Relaxed structures from a DFT study of these cases:
- an In vacancy with added H near the interface of amorphous Al2O3 on bixbyite In2O3(001)
- an In vacancy near the interface of amorphous Al2O3 on bixbyite In2O3(001)

They can include metastable forms and reference structures, such as a clean host or a free molecule. Learned potentials proposed many of the starting structures, and made any amorphous part.

A periodic cell (Al44In47O138, net moment 1 μB), relaxed in r2SCAN:
229
Lattice="10.1571 0 0 0 10.1571 0 0 0 26.5713" pbc="T T T"
O 6.581 4.026 0.103
O 1.969 4.533 0.192
O 3.88 9.415 0.322
In 2.657 7.719 0.907
In 0.101 4.944 1.013
In 7.888 2.672 1.124
In 7.599 7.711 1.131
In 0.214 9.788 1.057
In 5.276 0.535 1.242
In 2.719 2.796 1.165
In 5.31 5.39 1.167
O 9.317 1.208 2.075
O 1.188 6.415 2.111
O 6.314 9.069 2.118
O 4.217 3.996 2.203
O 4.002 6.759 2.281
O 1.726 9.131 2.395
O 3.658 1.321 2.516
O 8.765 4.126 2.459
O 6.768 6.29 2.495
O 9.071 8.622 2.464
O 6.503 1.713 2.613
O 1.382 3.611 2.622
In 7.829 0.103 3.301
In 2.67 5.213 3.257
In 9.991 2.66 3.639
In 0.496 7.747 3.632
In 5.516 7.717 3.623
In 4.916 2.654 3.745
In 2.669 0.143 3.958
In 7.794 5.193 4.03
O 4.027 8.706 4.718
O 8.753 1.254 4.836
O 1.368 1.706 4.795
O 6.453 3.65 4.813
O 1.782 6.357 4.812
O 9.12 6.784 4.813
O 6.787 9.177 4.829
O 3.655 4.118 4.874
O 9.221 4.005 5.222
O 6.335 6.416 5.223
O 1.27 9.106 5.196
O 4.104 1.307 5.258
In 0.267 5.53 6.12
In 0.183 0.527 6.185
In 2.694 2.68 6.226
In 7.797 2.669 6.217
In 5.212 4.864 6.215
In 2.74 7.765 6.169
In 7.745 7.789 6.154
In 5.239 9.947 6.192
O 9.181 9.111 7.102
O 6.354 1.32 7.169
O 1.29 4.042 7.163
O 4.13 6.414 7.2
O 8.743 6.167 7.417
O 6.759 4.065 7.535
O 1.391 6.851 7.543
O 3.678 9.196 7.54
O 1.718 1.265 7.582
O 9.141 1.681 7.608
O 4.046 3.621 7.633
O 6.448 8.705 7.623
In 7.764 0.158 8.412
In 2.701 5.218 8.45
In 0.052 8.078 8.602
In 5.545 2.623 8.766
In 0.47 2.763 8.821
O 9.243 6.26 8.839
In 4.888 7.774 8.762
In 2.722 0.2 9.108
In 7.617 5.009 9.171
O 8.926 3.507 9.759
O 4.014 1.716 9.945
O 1.836 4.005 9.871
O 6.503 6.767 9.851
O 1.419 8.803 9.92
O 8.782 9.121 9.914
O 6.782 1.206 9.957
O 3.686 6.392 9.966
O 4.125 9.136 10.327
O 1.233 1.346 10.367
O 6.224 3.967 10.369
In 2.636 2.732 11.303
In 7.841 2.691 11.326
In 5.239 5.596 11.331
In 2.703 7.807 11.346
In 7.621 7.891 11.292
In 5.165 0.556 11.357
In 0.139 10.001 11.353
O 4.07 4.064 12.204
O 6.239 9.154 12.28
O 9.169 1.299 12.427
O 1.299 6.504 12.366
O 6.399 1.816 12.636
O 6.86 6.369 12.579
O 9.072 8.71 12.609
O 4.09 6.892 12.712
O 1.684 9.243 12.676
O 8.669 3.968 12.801
O 3.582 1.362 12.863
O 1.436 3.526 12.989
In 2.69 5.338 13.392
In 7.653 0.149 13.46
In 4.91 2.792 13.849
In 0.411 7.718 13.797
In 9.88 2.723 14.015
In 5.497 7.772 13.99
In 7.912 5.322 14.169
In 2.519 0.12 14.3
O 3.827 4.327 14.829
O 8.938 6.995 14.924
O 6.981 8.972 14.898
O 4.125 9.094 15.034
O 1.038 1.456 15.149
O 6.693 3.59 15.103
O 8.651 1.137 15.241
O 5.778 1.274 15.187
O 6.12 6.166 15.258
O 2.115 6.328 15.281
O 1.078 8.94 15.447
O 9.329 4.183 15.468
Al 7.221 2.029 15.808
Al 8.004 8.09 15.961
Al 4.737 0.216 16.093
Al 10.127 0.196 16.139
O 3.32 1.232 16.337
Al 6.007 4.753 16.259
Al 3.076 5 16.308
O 1.63 3.939 16.499
Al 1.707 7.38 16.677
Al 1.882 2.147 16.793
Al 0.078 4.819 16.812
O 9.113 9.081 16.956
O 4.622 4.114 17.162
O 0.177 6.55 17.288
O 7.447 4.9 17.399
O 7.021 7.637 17.35
O 5.625 9.993 17.536
O 0.586 1.125 17.583
O 7.31 2.11 17.57
O 3.03 6.267 17.616
O 1.438 8.6 18.004
Al 8.008 3.518 18.433
O 9.777 4 18.426
Al 7.453 6.331 18.402
Al 9.845 8.133 18.364
Al 5.858 8.437 18.485
O 2.406 2.818 18.558
Al 4.132 3.234 18.604
Al 6.519 0.875 18.72
O 4.179 8.229 18.97
Al 0.72 0.718 19.313
Al 3.78 6.422 19.311
O 5.94 6.514 19.252
Al 2.572 8.77 19.318
O 4.991 1.832 19.39
O 8.761 6.976 19.44
Al 1.083 3.595 19.506
O 6.824 9.429 19.574
O 6.894 3.929 19.717
O 4.195 4.589 19.719
O 9.73 9.516 19.653
O 2.418 0.292 19.801
O 7.692 1.459 20.039
O 2.172 7.263 20.124
O 0.265 2.182 20.238
Al 5.89 5.288 20.61
O 1.813 4.728 20.655
Al 8.207 9.87 20.671
Al 3.929 1.018 20.78
Al 6.49 2.574 20.922
O 4.362 6.348 21.209
Al 8.492 6.83 21.246
O 3.09 2.437 21.544
Al 3.618 4.232 21.507
Al 1.545 6.322 21.462
O 5.55 1.213 21.737
Al 9.31 2.291 21.666
O 7.247 5.722 21.696
O 5.433 3.933 21.791
O 7.843 8.409 21.803
O 3.732 9.485 21.773
O 9.989 6.173 21.957
O 9.134 0.551 22.053
O 7.782 2.995 22.089
Al 3.996 7.729 22.226
O 0.217 3.397 22.602
O 2.35 7.31 22.757
O 1.466 0.936 22.947
Al 1.902 2.807 22.935
Al 6.902 4.234 23.08
O 2.808 4.473 23.091
Al 2.918 10.142 23.189
Al 10.144 0.046 23.407
Al 9.938 4.985 23.376
Al 6.92 8.303 23.36
Al 5.712 1.177 23.483
O 5.202 7.759 23.53
O 0.1 8.535 23.928
O 6.881 10.019 23.999
O 4.087 0.905 24.117
O 8.41 4.686 24.129
O 6.158 2.724 24.156
O 6.095 5.392 24.151
O 7.94 7.364 24.421
O 0.872 5.842 24.502
Al 1.74 7.638 24.485
O 2.503 9.288 24.618
O 1.714 2.996 24.706
O 9.482 1.01 24.797
Al 4.849 6.374 24.905
Al 2.426 4.784 25.029
Al 7.479 5.774 25.256
O 3.14 6.772 25.346
Al 7.912 0.33 25.39
Al 9.44 7.753 25.381
Al 0.466 2.174 25.61
Al 5.336 3.228 25.624
O 4.219 4.603 25.57
Al 3.221 0.418 25.738
O 6.053 6.75 26.278
O 0.878 8.034 26.293
O 8.605 9.121 26.309
O 4.242 1.958 26.425
O 6.929 1.173 26.513
O 8.801 6.317 26.515
O 1.59 1.082 26.554
O 9.595 3.184 26.553

A periodic cell (Al44In47O138, net moment 1 μB), relaxed in r2SCAN:
229
Lattice="10.1571 0 0 0 10.1571 0 0 0 26.5713" pbc="T T T"
O 6.508 4.057 0.093
O 1.964 4.512 0.257
O 3.888 9.479 0.334
In 2.68 7.778 0.951
In 7.881 2.706 1.107
In 0.092 4.965 1.081
In 7.611 7.765 1.141
In 0.216 9.842 1.059
In 5.294 0.582 1.245
In 2.713 2.794 1.237
In 5.355 5.444 1.254
O 9.318 1.255 2.067
O 1.211 6.45 2.118
O 6.316 9.108 2.122
O 4.213 4.037 2.211
O 4.014 6.8 2.324
O 9.083 8.675 2.449
O 1.728 9.181 2.395
O 3.669 1.346 2.535
O 8.74 4.146 2.459
O 6.8 6.349 2.509
O 6.508 1.755 2.607
O 1.369 3.647 2.667
In 7.831 0.135 3.319
In 2.665 5.253 3.311
In 0.487 7.772 3.638
In 9.981 2.679 3.676
In 5.524 7.771 3.664
In 4.925 2.688 3.767
In 2.67 0.164 3.987
In 7.795 5.233 4.048
O 4.006 8.733 4.745
O 8.751 1.28 4.844
O 1.359 1.708 4.817
O 6.455 3.687 4.821
O 9.105 6.824 4.762
O 6.797 9.196 4.843
O 3.664 4.147 4.885
O 1.734 6.373 4.856
O 9.213 4.043 5.226
O 6.316 6.447 5.215
O 1.255 9.12 5.192
O 4.103 1.34 5.268
In 0.165 0.498 6.217
In 2.682 2.714 6.223
In 7.805 2.728 6.237
In 5.231 4.91 6.237
In 0.158 5.602 6.201
In 2.673 7.782 6.206
In 7.758 7.772 6.203
In 5.237 9.974 6.199
O 6.358 1.376 7.15
O 1.26 4.063 7.15
O 4.097 6.446 7.185
O 9.194 9.103 7.17
O 8.726 6.336 7.492
O 3.646 9.212 7.529
O 1.714 1.296 7.591
O 9.145 1.71 7.585
O 4.042 3.665 7.629
O 6.804 4.157 7.568
O 1.342 6.837 7.629
O 6.413 8.758 7.615
In 7.777 0.178 8.359
In 2.666 5.242 8.414
In 5.593 2.725 8.722
In 4.854 7.797 8.735
In 0.487 2.762 8.783
In 9.934 7.768 8.76
In 2.653 0.149 9.08
In 7.855 5.251 9.137
O 8.949 3.518 9.685
O 6.376 6.837 9.841
O 6.753 1.242 9.907
O 4.059 1.69 9.855
O 1.841 4.006 9.862
O 1.304 8.78 9.875
O 3.611 6.391 9.951
O 8.723 9.337 9.962
O 6.321 4.052 10.346
O 9.122 6.55 10.26
O 4.049 9.137 10.323
O 1.259 1.372 10.409
In 2.759 2.718 11.149
In 7.793 2.658 11.135
In 5.237 5.634 11.228
In 7.757 7.799 11.23
In 5.194 0.502 11.262
In 2.606 7.782 11.258
In 0.111 10.032 11.297
O 4.004 4.098 12.178
O 6.287 9.141 12.234
O 8.896 4.403 12.437
O 9.145 1.484 12.465
O 0.023 4.022 12.517
O 1.327 6.456 12.459
O 6.416 1.862 12.593
O 6.836 6.339 12.616
O 4.116 6.956 12.637
O 1.653 9.226 12.65
O 9.071 8.842 12.665
O 3.552 1.376 12.804
In 7.634 0.154 13.417
In 2.842 5.474 13.422
In 4.883 2.751 13.806
In 0.369 7.753 13.759
In 5.554 7.784 13.91
In 9.887 2.575 14.15
In 2.576 0.043 14.239
In 7.84 5.384 14.196
O 3.674 4.162 14.789
O 8.905 7.021 14.908
O 6.981 8.997 14.913
O 4.159 9.046 14.981
O 1.087 1.369 15.115
O 6.706 3.575 15.077
O 5.758 1.239 15.165
O 8.658 1.132 15.272
O 9.307 4.204 15.305
O 6.029 6.131 15.254
O 2.21 6.293 15.315
O 1.101 8.876 15.458
Al 7.181 1.989 15.801
Al 7.998 8.111 15.984
Al 4.762 0.127 16.09
Al 0.026 0.108 16.155
O 3.339 1.15 16.3
Al 6.025 4.737 16.278
Al 3.02 4.905 16.303
O 1.542 3.842 16.413
Al 0.019 4.772 16.738
Al 1.672 7.294 16.696
Al 1.928 2.079 16.774
O 9.133 9.061 16.979
O 4.61 4.078 17.099
O 0.101 6.494 17.209
O 7.467 4.863 17.393
O 7.054 7.585 17.36
O 0.638 1.064 17.562
O 7.245 2.065 17.556
O 5.581 9.879 17.572
O 2.814 6.074 17.687
O 1.456 8.495 18.044
O 9.742 3.916 18.319
Al 7.98 3.445 18.433
Al 7.589 6.309 18.413
Al 9.867 8.119 18.405
O 2.444 2.792 18.472
Al 4.17 3.196 18.565
Al 5.842 8.279 18.583
Al 6.488 0.798 18.723
O 4.129 7.987 18.974
Al 0.75 0.698 19.308
O 4.992 1.796 19.372
Al 1.084 3.594 19.367
Al 3.333 6.202 19.421
O 6.198 6.582 19.396
Al 2.597 8.712 19.375
O 8.896 6.939 19.464
O 6.803 9.395 19.607
O 9.737 9.525 19.637
O 6.908 3.908 19.719
O 4.279 4.554 19.665
O 2.452 0.268 19.773
O 7.705 1.446 20.013
O 0.299 2.195 20.182
O 1.866 4.881 20.265
O 2.094 7.324 20.319
Al 5.936 5.316 20.605
Al 8.221 9.834 20.672
Al 3.937 1.009 20.782
Al 6.496 2.566 20.922
O 4.288 6.264 21.216
Al 8.567 6.782 21.276
Al 3.7 4.234 21.435
O 3.107 2.476 21.513
Al 9.283 2.275 21.593
O 5.548 1.22 21.73
O 7.307 5.674 21.732
Al 1.659 6.164 21.665
O 5.453 3.941 21.793
O 7.894 8.371 21.804
O 3.74 9.495 21.768
O 9.163 0.543 22.02
O 10.049 6.113 22.015
O 7.771 2.956 22.095
Al 3.993 7.72 22.204
O 0.163 3.396 22.518
O 2.508 4.678 22.698
Al 1.841 2.856 22.826
O 1.491 0.971 22.925
O 2.404 7.356 22.872
Al 6.94 4.237 23.092
Al 2.933 10.153 23.2
Al 0.007 0.076 23.402
Al 9.953 4.955 23.422
Al 6.947 8.294 23.355
Al 5.737 1.187 23.481
O 5.223 7.749 23.49
O 0.11 8.571 23.944
O 6.911 10.026 23.978
O 4.111 0.926 24.11
O 6.17 2.736 24.153
O 8.427 4.664 24.174
O 6.124 5.402 24.157
O 7.954 7.364 24.432
O 1.681 3.143 24.599
O 0.864 5.869 24.56
Al 1.758 7.713 24.554
O 2.494 9.363 24.657
O 9.504 1.065 24.775
Al 4.835 6.364 24.893
Al 2.34 4.872 25.151
O 4.12 4.591 25.298
Al 7.482 5.783 25.28
Al 7.935 0.365 25.375
O 3.141 6.816 25.446
Al 9.447 7.774 25.393
Al 0.484 2.258 25.577
Al 5.283 3.279 25.573
Al 3.238 0.485 25.749
O 6.024 6.744 26.281
O 0.883 8.076 26.31
O 8.614 9.156 26.295
O 4.233 2.018 26.421
O 1.605 1.176 26.524
O 6.945 1.196 26.5
O 9.597 3.241 26.539
O 8.796 6.346 26.54

A periodic cell (Al44In47O138, net moment 1 μB), relaxed in r2SCAN:
229
Lattice="10.1571 0 0 0 10.1571 0 0 0 26.5713" pbc="T T T"
O 6.698 4.117 0.052
O 2.115 4.524 0.146
O 3.9 9.341 0.312
In 0.186 4.936 1.006
In 2.63 7.72 0.976
In 0.215 9.792 1.068
In 7.955 2.706 1.166
In 2.757 2.763 1.182
In 5.309 5.403 1.171
In 7.632 7.71 1.179
In 5.26 0.493 1.295
O 9.325 1.222 2.058
O 1.214 6.408 2.107
O 6.335 9.07 2.126
O 4.266 3.966 2.177
O 4.005 6.744 2.297
O 1.727 9.135 2.401
O 3.667 1.298 2.534
O 8.819 4.153 2.463
O 6.77 6.283 2.486
O 9.098 8.637 2.461
O 6.528 1.712 2.576
O 1.403 3.623 2.579
In 7.852 0.109 3.343
In 2.691 5.209 3.309
In 10.028 2.682 3.682
In 0.505 7.738 3.667
In 5.533 7.718 3.67
In 4.949 2.65 3.764
In 2.681 0.134 4.003
In 7.814 5.208 4.043
O 4.023 8.698 4.727
O 8.785 1.273 4.834
O 1.389 1.706 4.799
O 6.484 3.653 4.793
O 1.758 6.348 4.841
O 9.12 6.798 4.784
O 6.807 9.166 4.835
O 3.689 4.114 4.86
O 9.238 4.028 5.229
O 6.348 6.418 5.211
O 1.274 9.103 5.199
O 4.126 1.311 5.255
In 0.195 0.504 6.234
In 2.716 2.691 6.24
In 7.821 2.696 6.241
In 5.25 4.882 6.232
In 0.185 5.574 6.223
In 2.71 7.761 6.217
In 7.774 7.764 6.219
In 5.255 9.958 6.216
O 1.303 4.049 7.144
O 9.208 9.114 7.149
O 6.375 1.357 7.157
O 4.135 6.431 7.18
O 6.826 4.132 7.523
O 8.763 6.357 7.542
O 3.667 9.204 7.527
O 1.748 1.278 7.568
O 9.167 1.71 7.607
O 4.086 3.641 7.615
O 1.375 6.811 7.616
O 6.435 8.745 7.612
In 7.788 0.177 8.401
In 2.727 5.221 8.441
In 10.006 7.801 8.719
In 5.614 2.706 8.779
In 0.518 2.763 8.81
In 4.886 7.803 8.764
In 2.694 0.176 9.11
In 7.805 5.214 9.093
O 9.013 3.613 9.709
O 6.471 6.839 9.83
O 6.835 1.283 9.932
O 4.055 1.728 9.909
O 1.883 4.002 9.862
O 3.686 6.401 9.948
O 1.345 8.764 9.86
O 8.733 9.181 9.921
O 6.351 4.079 10.302
O 9.15 6.525 10.284
O 4.095 9.157 10.318
O 1.265 1.346 10.354
In 5.215 0.562 11.303
In 2.683 2.728 11.286
In 7.88 2.78 11.277
In 5.272 5.626 11.286
In 2.659 7.804 11.295
In 7.709 7.823 11.322
In 0.128 10 11.303
O 4.117 4.082 12.178
O 6.274 9.164 12.238
O 9.193 1.349 12.374
O 1.303 6.493 12.373
O 6.426 1.85 12.593
O 6.816 6.384 12.623
O 1.68 9.246 12.644
O 4.077 6.926 12.673
O 9.086 8.778 12.652
O 8.692 4.004 12.794
O 3.601 1.382 12.85
O 1.491 3.533 12.988
In 7.67 0.178 13.412
In 2.736 5.359 13.373
In 4.942 2.816 13.806
In 0.405 7.73 13.773
In 5.505 7.799 13.938
In 9.903 2.739 13.973
In 2.525 0.122 14.25
In 7.914 5.336 14.162
O 3.904 4.391 14.828
O 8.938 7.005 14.921
O 6.972 9.013 14.873
O 4.127 9.128 15.013
O 1.056 1.456 15.128
O 6.7 3.624 15.08
O 8.663 1.159 15.217
O 5.786 1.316 15.175
O 6.136 6.233 15.281
O 2.108 6.327 15.274
O 1.088 8.939 15.438
O 9.331 4.171 15.467
Al 7.24 2.062 15.783
Al 7.972 8.102 15.929
Al 10.123 0.204 16.106
Al 4.741 0.253 16.065
Al 5.961 4.779 16.207
Al 3.078 5.025 16.291
O 3.339 1.27 16.363
O 1.643 3.95 16.49
Al 1.694 7.41 16.643
Al 1.878 2.152 16.766
Al 0.086 4.831 16.788
O 9.103 9.088 16.927
O 4.613 4.136 17.166
O 0.176 6.561 17.284
O 7.411 4.92 17.376
O 7.009 7.68 17.355
O 5.615 10.029 17.523
O 0.575 1.135 17.56
O 7.314 2.131 17.557
O 3.035 6.295 17.603
O 1.419 8.611 17.994
Al 9.824 8.134 18.33
Al 7.991 3.558 18.401
O 9.766 4.019 18.413
Al 7.41 6.347 18.375
Al 5.84 8.483 18.46
O 2.386 2.822 18.563
Al 4.109 3.24 18.58
Al 6.521 0.902 18.697
O 4.173 8.256 18.978
O 5.901 6.512 19.241
Al 0.707 0.725 19.283
Al 3.799 6.435 19.28
Al 2.553 8.772 19.299
O 4.992 1.861 19.392
O 8.722 6.968 19.431
Al 1.058 3.599 19.488
O 6.807 9.453 19.569
O 9.715 9.522 19.634
O 6.896 3.956 19.718
O 4.17 4.589 19.715
O 2.403 0.295 19.79
O 7.69 1.473 20.04
O 2.168 7.267 20.122
O 0.248 2.183 20.232
Al 5.861 5.289 20.6
Al 8.203 9.879 20.645
O 1.781 4.719 20.666
Al 3.902 1.02 20.756
Al 6.464 2.58 20.895
O 4.35 6.346 21.209
Al 8.449 6.814 21.227
Al 1.498 6.322 21.436
O 3.062 2.427 21.541
Al 3.582 4.229 21.483
Al 9.262 2.295 21.635
O 5.527 1.208 21.717
O 7.171 5.755 21.749
O 5.4 3.93 21.785
O 7.854 8.414 21.788
O 3.702 9.489 21.765
O 9.941 6.156 21.952
O 9.108 0.558 22.051
O 7.746 3.019 22.076
Al 3.947 7.737 22.177
O 0.171 3.381 22.62
O 2.31 7.301 22.739
Al 1.87 2.793 22.915
O 1.449 0.915 22.968
Al 6.818 4.224 23.077
O 2.803 4.454 23.083
Al 2.902 10.127 23.192
Al 6.959 8.331 23.336
Al 10.112 0.047 23.403
Al 5.695 1.163 23.45
Al 9.867 4.971 23.378
O 5.212 7.828 23.478
O 0.051 8.534 23.941
O 6.886 10.031 23.999
O 4.091 0.865 24.128
O 6.164 2.703 24.126
O 8.307 4.705 24.124
O 5.907 5.338 24.247
O 7.86 7.327 24.448
O 0.844 5.801 24.49
Al 1.708 7.591 24.479
O 2.522 9.224 24.609
O 1.73 2.977 24.69
O 9.475 1.025 24.802
Al 2.463 4.762 24.936
Al 4.904 6.665 24.86
O 3.175 6.651 25.244
Al 7.892 0.389 25.391
Al 7.418 5.692 25.363
Al 9.383 7.755 25.387
Al 0.496 2.157 25.599
O 4.285 4.365 25.594
Al 3.232 0.358 25.741
Al 5.532 2.999 25.732
O 6.016 6.799 26.296
O 0.875 7.991 26.276
O 8.564 9.162 26.313
O 6.866 1.362 26.411
O 1.609 1.049 26.539
O 4.267 1.865 26.467
O 9.661 3.209 26.544
O 8.789 6.32 26.53

A periodic cell (Al44In47O138, charge +1), relaxed in r2SCAN:
229
Lattice="10.1571 0 0 0 10.1571 0 0 0 26.5713" pbc="T T T"
O 6.614 4.071 0.075
O 2.012 4.524 0.17
O 3.893 9.416 0.319
In 2.661 7.73 0.903
In 0.124 4.954 1.012
In 7.908 2.691 1.131
In 7.599 7.725 1.139
In 0.211 9.794 1.053
In 5.286 0.54 1.243
In 2.728 2.784 1.177
In 5.31 5.409 1.181
O 9.326 1.226 2.096
O 1.209 6.41 2.106
O 6.316 9.084 2.128
O 4.222 4.006 2.209
O 3.996 6.77 2.297
O 1.728 9.134 2.389
O 3.671 1.325 2.526
O 8.78 4.137 2.475
O 6.766 6.303 2.492
O 9.075 8.643 2.455
O 6.518 1.733 2.612
O 1.395 3.622 2.62
In 7.836 0.116 3.311
In 2.671 5.228 3.286
In 0.493 7.737 3.615
In 5.51 7.739 3.638
In 4.934 2.667 3.74
In 10.002 2.68 3.661
In 2.671 0.143 3.954
In 7.802 5.226 4.03
O 4.012 8.724 4.734
O 1.364 1.707 4.817
O 6.453 3.681 4.822
O 9.116 6.807 4.762
O 6.792 9.201 4.837
O 8.75 1.274 4.875
O 3.673 4.135 4.895
O 1.743 6.336 4.858
O 6.33 6.443 5.211
O 1.253 9.099 5.172
O 4.12 1.33 5.258
O 9.23 4.022 5.262
In 0.152 0.469 6.172
In 2.732 2.696 6.202
In 7.768 2.703 6.218
In 5.235 4.911 6.221
In 0.168 5.586 6.198
In 2.679 7.788 6.181
In 7.769 7.808 6.166
In 5.243 9.966 6.2
O 6.342 1.372 7.202
O 1.317 4.038 7.241
O 4.113 6.459 7.164
O 9.181 9.156 7.177
O 1.742 1.229 7.519
O 8.736 6.386 7.466
O 3.645 9.217 7.526
O 6.817 4.154 7.568
O 1.339 6.826 7.61
O 6.415 8.745 7.619
O 9.074 1.781 7.695
O 4.044 3.675 7.692
In 7.732 0.159 8.435
In 2.703 5.295 8.386
In 0.548 2.595 8.637
In 5.605 2.727 8.817
In 4.832 7.821 8.753
In 9.961 7.788 8.764
In 7.684 5.439 9.027
In 2.709 0.172 9.113
O 3.624 6.359 9.944
O 6.343 6.873 9.866
O 1.333 8.805 9.859
O 8.724 9.225 9.942
O 6.841 1.349 9.979
O 4.015 1.763 9.959
O 0.269 4.194 10.036
O 1.64 4.375 10.177
O 9.087 6.461 10.213
O 1.26 1.45 10.298
O 6.578 4.103 10.296
O 4.078 9.155 10.323
In 5.267 5.619 11.32
In 2.645 7.809 11.324
In 7.764 7.771 11.323
In 0.127 10.01 11.301
In 5.188 0.52 11.367
In 7.757 2.735 11.448
In 2.656 2.63 11.477
O 4.179 4.016 12.114
O 6.308 9.122 12.222
O 9.189 1.359 12.329
O 1.3 6.525 12.369
O 6.816 6.36 12.633
O 1.688 9.296 12.63
O 6.387 1.775 12.679
O 4.061 6.877 12.672
O 9.112 8.771 12.654
O 8.677 3.996 12.768
O 3.666 1.278 12.875
O 1.594 3.473 13.034
In 7.698 0.121 13.44
In 2.665 5.279 13.357
In 0.419 7.725 13.803
In 4.913 2.775 13.887
In 10.014 2.789 13.923
In 5.492 7.764 13.95
In 7.924 5.309 14.177
In 2.523 0.101 14.308
O 3.941 4.412 14.801
O 8.929 7 14.905
O 6.959 8.974 14.885
O 4.136 9.079 15.022
O 1.037 1.434 15.139
O 6.718 3.596 15.089
O 8.663 1.123 15.191
O 5.785 1.292 15.219
O 6.148 6.197 15.289
O 2.108 6.307 15.262
O 9.371 4.183 15.422
O 1.093 8.924 15.442
Al 7.26 2.029 15.788
Al 7.983 8.086 15.945
Al 4.751 0.2 16.085
Al 10.117 0.2 16.114
Al 5.995 4.745 16.239
O 3.324 1.216 16.315
Al 3.095 5.004 16.279
O 1.661 3.924 16.466
Al 1.711 7.372 16.66
Al 1.883 2.128 16.772
Al 0.106 4.812 16.784
O 9.112 9.072 16.931
O 4.621 4.097 17.149
O 0.181 6.541 17.271
O 7.446 4.889 17.382
O 7.024 7.637 17.353
O 5.623 9.986 17.539
O 0.584 1.115 17.569
O 7.342 2.098 17.557
O 3.039 6.263 17.597
O 1.437 8.587 17.996
Al 9.842 8.125 18.344
Al 8.019 3.516 18.417
O 9.792 3.991 18.398
Al 7.45 6.318 18.39
O 2.405 2.807 18.547
Al 5.857 8.434 18.486
Al 4.129 3.225 18.591
Al 6.534 0.87 18.705
O 4.18 8.22 18.974
Al 0.719 0.709 19.297
Al 3.783 6.414 19.297
O 5.941 6.505 19.251
Al 2.569 8.76 19.308
O 5.005 1.837 19.39
O 8.757 6.96 19.434
Al 1.083 3.585 19.492
O 6.828 9.424 19.573
O 9.729 9.506 19.643
O 6.914 3.933 19.715
O 4.194 4.582 19.708
O 2.419 0.283 19.794
O 7.7 1.453 20.039
O 2.175 7.252 20.121
O 0.263 2.174 20.23
Al 5.886 5.277 20.601
O 1.809 4.714 20.656
Al 8.211 9.86 20.663
Al 3.925 1.011 20.769
Al 6.484 2.563 20.905
O 4.36 6.333 21.211
Al 8.48 6.817 21.238
O 3.085 2.429 21.539
Al 3.61 4.228 21.494
Al 1.532 6.313 21.451
Al 9.293 2.279 21.646
O 5.543 1.204 21.733
O 7.227 5.718 21.722
O 5.427 3.923 21.783
O 7.842 8.397 21.804
O 3.728 9.476 21.776
O 9.975 6.16 21.956
O 9.129 0.542 22.052
O 7.769 2.985 22.086
Al 3.982 7.72 22.211
O 0.199 3.385 22.604
O 2.338 7.298 22.756
O 1.462 0.927 22.949
Al 1.889 2.795 22.916
Al 6.883 4.22 23.066
O 2.807 4.463 23.088
Al 2.916 10.137 23.188
Al 10.138 0.041 23.404
Al 9.912 4.973 23.371
Al 6.927 8.299 23.36
Al 5.708 1.171 23.474
O 5.198 7.756 23.527
O 0.08 8.527 23.934
O 6.878 10.015 24.005
O 4.088 0.895 24.124
O 8.376 4.681 24.132
O 6.154 2.72 24.154
O 6.043 5.368 24.172
O 7.91 7.335 24.438
O 0.859 5.82 24.5
Al 1.723 7.635 24.48
O 2.493 9.283 24.62
O 1.718 2.987 24.695
O 9.485 1.009 24.805
Al 4.846 6.453 24.9
Al 2.421 4.769 24.978
Al 7.459 5.734 25.303
O 3.133 6.77 25.342
Al 7.909 0.339 25.389
Al 9.419 7.744 25.384
Al 0.476 2.169 25.602
Al 5.359 3.212 25.635
O 4.224 4.59 25.568
Al 3.224 0.412 25.733
O 6.035 6.763 26.284
O 0.866 8.024 26.297
O 8.591 9.123 26.309
O 4.257 1.962 26.436
O 6.939 1.208 26.511
O 8.795 6.31 26.532
O 1.599 1.085 26.56
O 9.628 3.2 26.56
